Relaxed crystal structures

Rh2AlSi (P4/mmm), relaxed in r2SCAN:
{"group": "P4/mmm", "cell": {"a": 2.835, "c": 6.513}, "sites": [["Si", "1a", 0, 0, 0], ["Al", "1b", 0, 0, 0.5], ["Rh", "2h", 0.5, 0.5, 0.2249]]}
